Relaxed structures from a DFT study of Ir(C2H4)2 adsorbed on Ir(211)

They can include metastable forms and reference structures, such as a clean host or a free molecule. Learned potentials proposed many of the starting structures, and made any amorphous part.

A slab (C4H8Ir73), relaxed in rev-vdW-DF2 with the first 36 atoms held:
85
Lattice="10.5678 0 0 -2.1136 10.3543 0 0 0 25" pbc="T T F"
Ir 9.511 0.863 6
Ir 7.397 2.589 6
Ir 5.284 4.314 6
Ir 3.17 6.04 6
Ir 1.057 7.766 6
Ir -1.057 9.492 6
Ir 3.523 0 6.788
Ir 1.409 1.726 6.788
Ir -0.705 3.451 6.788
Ir 7.75 5.177 6.788
Ir 5.636 6.903 6.788
Ir 3.523 8.629 6.788
Ir 5.988 0.863 7.575
Ir 3.875 2.589 7.575
Ir 1.761 4.314 7.575
Ir -0.352 6.04 7.575
Ir 8.102 7.766 7.575
Ir 5.988 9.492 7.575
Ir 0 0 8.363
Ir 8.454 1.726 8.363
Ir 6.341 3.451 8.363
Ir 4.227 5.177 8.363
Ir 2.114 6.903 8.363
Ir 0 8.629 8.363
Ir 2.466 0.863 9.151
Ir 0.352 2.589 9.151
Ir 8.806 4.314 9.151
Ir 6.693 6.04 9.151
Ir 4.579 7.766 9.151
Ir 2.466 9.492 9.151
Ir 7.045 0 9.938
Ir 4.932 1.726 9.938
Ir 2.818 3.451 9.938
Ir 0.705 5.177 9.938
Ir -1.409 6.903 9.938
Ir 7.045 8.629 9.938
Ir 9.487 0.852 10.696
Ir 7.377 2.574 10.717
Ir 5.271 4.299 10.715
Ir 3.16 6.015 10.715
Ir 1.056 7.739 10.694
Ir -1.07 9.476 10.717
Ir 1.39 1.696 11.47
Ir 9.843 3.429 11.457
Ir 7.731 5.155 11.455
Ir 5.623 6.875 11.461
Ir 3.513 8.604 11.463
Ir 1.381 10.328 11.477
Ir 8.111 7.766 12.243
Ir 5.993 0.875 12.257
Ir 3.867 2.594 12.264
Ir 1.752 4.334 12.292
Ir -0.355 6.051 12.262
Ir 6.011 9.488 12.266
Ir 10.55 0.032 13.119
Ir 8.452 1.721 13.138
Ir 4.23 5.187 13.147
Ir 2.118 6.92 13.106
Ir 0.011 8.624 13.123
Ir 6.338 3.455 13.156
Ir 0.335 2.592 13.778
Ir 8.779 4.272 13.77
Ir 6.689 6.034 13.781
Ir 4.592 7.765 13.787
Ir 2.495 9.477 13.787
Ir 2.444 0.826 13.87
Ir 4.879 1.651 14.505
Ir 2.759 3.369 14.509
Ir 0.681 5.128 14.537
Ir 7.048 8.593 14.528
Ir 4.886 10.292 14.504
Ir 9.116 6.803 14.555
Ir -1.076 9.374 15.39
H 0.711 5.947 16.259
C -0.273 6.615 16.278
H 1.114 8.303 16.337
C 0.082 8.033 16.61
H 0.893 1.359 16.77
H 7.321 10.263 16.898
H -0.908 6.107 17.02
C 0.994 0.322 17.1
C 8.299 9.845 17.156
H -0.111 8.268 17.669
H 1.847 0.136 17.759
H 8.265 8.992 17.839

A slab (C4H8Ir73), relaxed in rev-vdW-DF2 with the first 36 atoms held:
85
Lattice="10.5678 0 0 -2.1136 10.3543 0 0 0 25" pbc="T T F"
Ir 9.511 0.863 6
Ir 7.397 2.589 6
Ir 5.284 4.314 6
Ir 3.17 6.04 6
Ir 1.057 7.766 6
Ir -1.057 9.492 6
Ir 3.523 0 6.788
Ir 1.409 1.726 6.788
Ir -0.705 3.451 6.788
Ir 7.75 5.177 6.788
Ir 5.636 6.903 6.788
Ir 3.523 8.629 6.788
Ir 5.988 0.863 7.575
Ir 3.875 2.589 7.575
Ir 1.761 4.314 7.575
Ir -0.352 6.04 7.575
Ir 8.102 7.766 7.575
Ir 5.988 9.492 7.575
Ir 0 0 8.363
Ir 8.454 1.726 8.363
Ir 6.341 3.451 8.363
Ir 4.227 5.177 8.363
Ir 2.114 6.903 8.363
Ir 0 8.629 8.363
Ir 2.466 0.863 9.151
Ir 0.352 2.589 9.151
Ir 8.806 4.314 9.151
Ir 6.693 6.04 9.151
Ir 4.579 7.766 9.151
Ir 2.466 9.492 9.151
Ir 7.045 0 9.938
Ir 4.932 1.726 9.938
Ir 2.818 3.451 9.938
Ir 0.705 5.177 9.938
Ir -1.409 6.903 9.938
Ir 7.045 8.629 9.938
Ir 9.498 0.847 10.717
Ir 7.372 2.583 10.694
Ir 5.261 4.3 10.715
Ir 3.158 6.025 10.715
Ir 1.046 7.742 10.717
Ir -1.062 9.466 10.697
Ir 1.383 1.701 11.47
Ir 9.844 3.419 11.477
Ir 7.727 5.162 11.463
Ir 5.611 6.884 11.461
Ir 3.505 8.606 11.455
Ir 1.391 10.33 11.457
Ir 5.987 9.501 12.244
Ir 6 0.863 12.262
Ir 3.895 2.584 12.292
Ir 1.768 4.308 12.264
Ir -0.341 6.047 12.257
Ir 8.094 7.787 12.266
Ir 8.447 1.736 13.123
Ir 6.357 3.459 13.106
Ir 4.236 5.182 13.148
Ir -0.004 8.626 13.138
Ir -2.079 10.343 13.12
Ir 2.118 6.902 13.155
Ir 2.473 0.847 13.778
Ir 8.786 4.34 13.787
Ir 6.69 6.051 13.787
Ir 4.574 7.76 13.781
Ir 2.43 9.456 13.77
Ir 0.32 2.56 13.871
Ir 4.889 1.693 14.537
Ir 2.749 3.377 14.51
Ir 0.642 5.11 14.505
Ir 9.106 6.845 14.503
Ir 7.01 8.622 14.528
Ir 4.841 10.293 14.555
Ir 9.402 0.815 15.39
C 6.541 1.066 16.274
H 5.688 1.895 16.255
H 7.916 2.764 16.309
C 7.859 1.703 16.598
H 1.156 1.108 16.774
H 8.546 9.209 16.922
H 6.176 0.346 17.022
C 0.116 1.024 17.1
C 7.959 10.099 17.168
H 8.128 1.578 17.659
H -0.222 1.837 17.75
H 7.124 9.919 17.85

A slab (C4H8Ir73), relaxed in rev-vdW-DF2 with the first 36 atoms held:
85
Lattice="10.5678 0 0 -2.1136 10.3543 0 0 0 25" pbc="T T F"
Ir 9.511 0.863 6
Ir 7.397 2.589 6
Ir 5.284 4.314 6
Ir 3.17 6.04 6
Ir 1.057 7.766 6
Ir -1.057 9.492 6
Ir 3.523 0 6.788
Ir 1.409 1.726 6.788
Ir -0.705 3.451 6.788
Ir 7.75 5.177 6.788
Ir 5.636 6.903 6.788
Ir 3.523 8.629 6.788
Ir 5.988 0.863 7.575
Ir 3.875 2.589 7.575
Ir 1.761 4.314 7.575
Ir -0.352 6.04 7.575
Ir 8.102 7.766 7.575
Ir 5.988 9.492 7.575
Ir 0 0 8.363
Ir 8.454 1.726 8.363
Ir 6.341 3.451 8.363
Ir 4.227 5.177 8.363
Ir 2.114 6.903 8.363
Ir 0 8.629 8.363
Ir 2.466 0.863 9.151
Ir 0.352 2.589 9.151
Ir 8.806 4.314 9.151
Ir 6.693 6.04 9.151
Ir 4.579 7.766 9.151
Ir 2.466 9.492 9.151
Ir 7.045 0 9.938
Ir 4.932 1.726 9.938
Ir 2.818 3.451 9.938
Ir 0.705 5.177 9.938
Ir -1.409 6.903 9.938
Ir 7.045 8.629 9.938
Ir 9.487 0.852 10.696
Ir 7.376 2.574 10.717
Ir 5.271 4.299 10.715
Ir 3.16 6.015 10.715
Ir 1.056 7.739 10.694
Ir -1.07 9.476 10.717
Ir 1.39 1.696 11.47
Ir 9.843 3.429 11.457
Ir 7.731 5.155 11.455
Ir 5.623 6.875 11.461
Ir 3.513 8.604 11.464
Ir 1.381 10.328 11.477
Ir 8.111 7.766 12.243
Ir 5.993 0.874 12.257
Ir 3.866 2.594 12.264
Ir 1.752 4.334 12.293
Ir -0.355 6.051 12.262
Ir 6.011 9.488 12.267
Ir 10.55 0.032 13.119
Ir 8.452 1.721 13.137
Ir 4.231 5.187 13.148
Ir 2.119 6.92 13.108
Ir 0.011 8.623 13.121
Ir 6.338 3.455 13.156
Ir 0.334 2.592 13.778
Ir 8.779 4.272 13.77
Ir 6.69 6.034 13.781
Ir 4.593 7.766 13.787
Ir 2.494 9.477 13.788
Ir 2.444 0.825 13.869
Ir 4.879 1.652 14.505
Ir 2.759 3.369 14.509
Ir 0.681 5.128 14.537
Ir 7.049 8.592 14.529
Ir 4.885 10.292 14.504
Ir 9.116 6.804 14.555
Ir -1.068 9.371 15.391
H 0.7 5.941 16.265
C -0.289 6.599 16.285
H 1.088 8.295 16.39
C 0.05 8.017 16.634
H 0.972 1.364 16.767
H 9.452 0 16.852
H -0.926 6.079 17.016
C 1.022 0.324 17.1
C 8.292 9.897 17.133
H -0.173 8.244 17.689
H 1.853 0.103 17.777
H 8.208 9.048 17.816

A slab (C4H8Ir73), relaxed in rev-vdW-DF2 with the first 36 atoms held:
85
Lattice="10.5678 0 0 -2.1136 10.3543 0 0 0 25" pbc="T T F"
Ir 9.511 0.863 6
Ir 7.397 2.589 6
Ir 5.284 4.314 6
Ir 3.17 6.04 6
Ir 1.057 7.766 6
Ir -1.057 9.492 6
Ir 3.523 0 6.788
Ir 1.409 1.726 6.788
Ir -0.705 3.451 6.788
Ir 7.75 5.177 6.788
Ir 5.636 6.903 6.788
Ir 3.523 8.629 6.788
Ir 5.988 0.863 7.575
Ir 3.875 2.589 7.575
Ir 1.761 4.314 7.575
Ir -0.352 6.04 7.575
Ir 8.102 7.766 7.575
Ir 5.988 9.492 7.575
Ir 0 0 8.363
Ir 8.454 1.726 8.363
Ir 6.341 3.451 8.363
Ir 4.227 5.177 8.363
Ir 2.114 6.903 8.363
Ir 0 8.629 8.363
Ir 2.466 0.863 9.151
Ir 0.352 2.589 9.151
Ir 8.806 4.314 9.151
Ir 6.693 6.04 9.151
Ir 4.579 7.766 9.151
Ir 2.466 9.492 9.151
Ir 7.045 0 9.938
Ir 4.932 1.726 9.938
Ir 2.818 3.451 9.938
Ir 0.705 5.177 9.938
Ir -1.409 6.903 9.938
Ir 7.045 8.629 9.938
Ir 9.507 0.838 10.702
Ir 7.384 2.569 10.722
Ir 5.262 4.304 10.704
Ir 3.153 6.026 10.715
Ir 1.047 7.754 10.711
Ir -1.068 9.47 10.717
Ir 1.393 1.699 11.453
Ir 9.832 3.422 11.472
Ir 7.727 5.14 11.469
Ir 5.613 6.882 11.456
Ir 3.502 8.604 11.457
Ir 1.389 10.329 11.458
Ir 5.986 0.86 12.24
Ir 3.888 2.588 12.262
Ir 1.764 4.326 12.254
Ir -0.349 6.043 12.252
Ir 8.109 7.771 12.253
Ir 5.987 9.511 12.264
Ir 10.558 0.001 13.129
Ir 4.229 5.169 13.131
Ir 2.115 6.905 13.149
Ir 8.473 1.727 13.175
Ir 6.338 3.464 13.151
Ir 0.001 8.63 13.153
Ir 2.45 0.851 13.779
Ir 0.372 2.569 13.78
Ir 8.784 4.302 13.843
Ir 6.671 6.051 13.78
Ir 4.569 7.753 13.782
Ir 2.458 9.482 13.779
Ir 4.886 1.666 14.517
Ir 2.757 3.385 14.497
Ir 0.647 5.103 14.499
Ir 9.096 6.836 14.501
Ir 6.992 8.551 14.495
Ir 4.867 10.298 14.522
Ir 7.34 2.535 15.424
H 9.322 0.684 16.137
H 5.575 4.561 16.1
H 9.795 3.09 16.521
C 8.615 1.278 16.724
C 6.331 4.018 16.674
C 8.89 2.648 16.948
H 5.016 2.316 16.998
C 6.024 2.72 17.159
H 7.062 4.648 17.183
H 8.017 0.711 17.441
H 8.527 3.143 17.853
H 6.515 2.323 18.053

A slab (C4H8Ir73), relaxed in rev-vdW-DF2 with the first 36 atoms held:
85
Lattice="10.5678 0 0 -2.1136 10.3543 0 0 0 25" pbc="T T F"
Ir 9.511 0.863 6
Ir 7.397 2.589 6
Ir 5.284 4.314 6
Ir 3.17 6.04 6
Ir 1.057 7.766 6
Ir -1.057 9.492 6
Ir 3.523 0 6.788
Ir 1.409 1.726 6.788
Ir -0.705 3.451 6.788
Ir 7.75 5.177 6.788
Ir 5.636 6.903 6.788
Ir 3.523 8.629 6.788
Ir 5.988 0.863 7.575
Ir 3.875 2.589 7.575
Ir 1.761 4.314 7.575
Ir -0.352 6.04 7.575
Ir 8.102 7.766 7.575
Ir 5.988 9.492 7.575
Ir 0 0 8.363
Ir 8.454 1.726 8.363
Ir 6.341 3.451 8.363
Ir 4.227 5.177 8.363
Ir 2.114 6.903 8.363
Ir 0 8.629 8.363
Ir 2.466 0.863 9.151
Ir 0.352 2.589 9.151
Ir 8.806 4.314 9.151
Ir 6.693 6.04 9.151
Ir 4.579 7.766 9.151
Ir 2.466 9.492 9.151
Ir 7.045 0 9.938
Ir 4.932 1.726 9.938
Ir 2.818 3.451 9.938
Ir 0.705 5.177 9.938
Ir -1.409 6.903 9.938
Ir 7.045 8.629 9.938
Ir 9.499 0.844 10.716
Ir 7.375 2.572 10.721
Ir 5.264 4.306 10.696
Ir 3.151 6.029 10.712
Ir 1.042 7.754 10.715
Ir -1.06 9.482 10.71
Ir 1.396 1.699 11.464
Ir 9.833 3.427 11.474
Ir 7.718 5.154 11.473
Ir 5.62 6.876 11.473
Ir 3.505 8.601 11.46
Ir 1.397 10.33 11.458
Ir 6.005 0.838 12.269
Ir 3.889 2.591 12.257
Ir 1.765 4.324 12.255
Ir -0.359 6.032 12.251
Ir 8.103 7.765 12.252
Ir 5.988 9.496 12.26
Ir 8.489 1.729 13.131
Ir 6.323 3.476 13.115
Ir 4.208 5.173 13.087
Ir 8.448 10.348 13.128
Ir 2.111 6.91 13.153
Ir -0.007 8.633 13.155
Ir 2.478 0.851 13.787
Ir 0.37 2.575 13.79
Ir 8.786 4.297 13.836
Ir 4.569 7.751 13.767
Ir 2.439 9.485 13.781
Ir 6.667 6.015 13.89
Ir 4.901 1.712 14.53
Ir 2.765 3.385 14.5
Ir 0.655 5.104 14.502
Ir 9.122 6.84 14.501
Ir 7.014 8.548 14.488
Ir 4.902 10.297 14.567
Ir 7.255 2.574 15.39
H 5.075 5.21 15.854
C 6.146 5.467 15.883
H 5.238 10.121 16.447
H 8.992 0.69 16.47
C 7.905 0.801 16.467
C 6.941 4.356 16.517
H 6.258 6.396 16.474
H 7.958 4.686 16.797
C 7.281 1.743 17.353
H 6.42 4.045 17.439
H 6.265 1.55 17.709
H 7.915 2.302 18.047
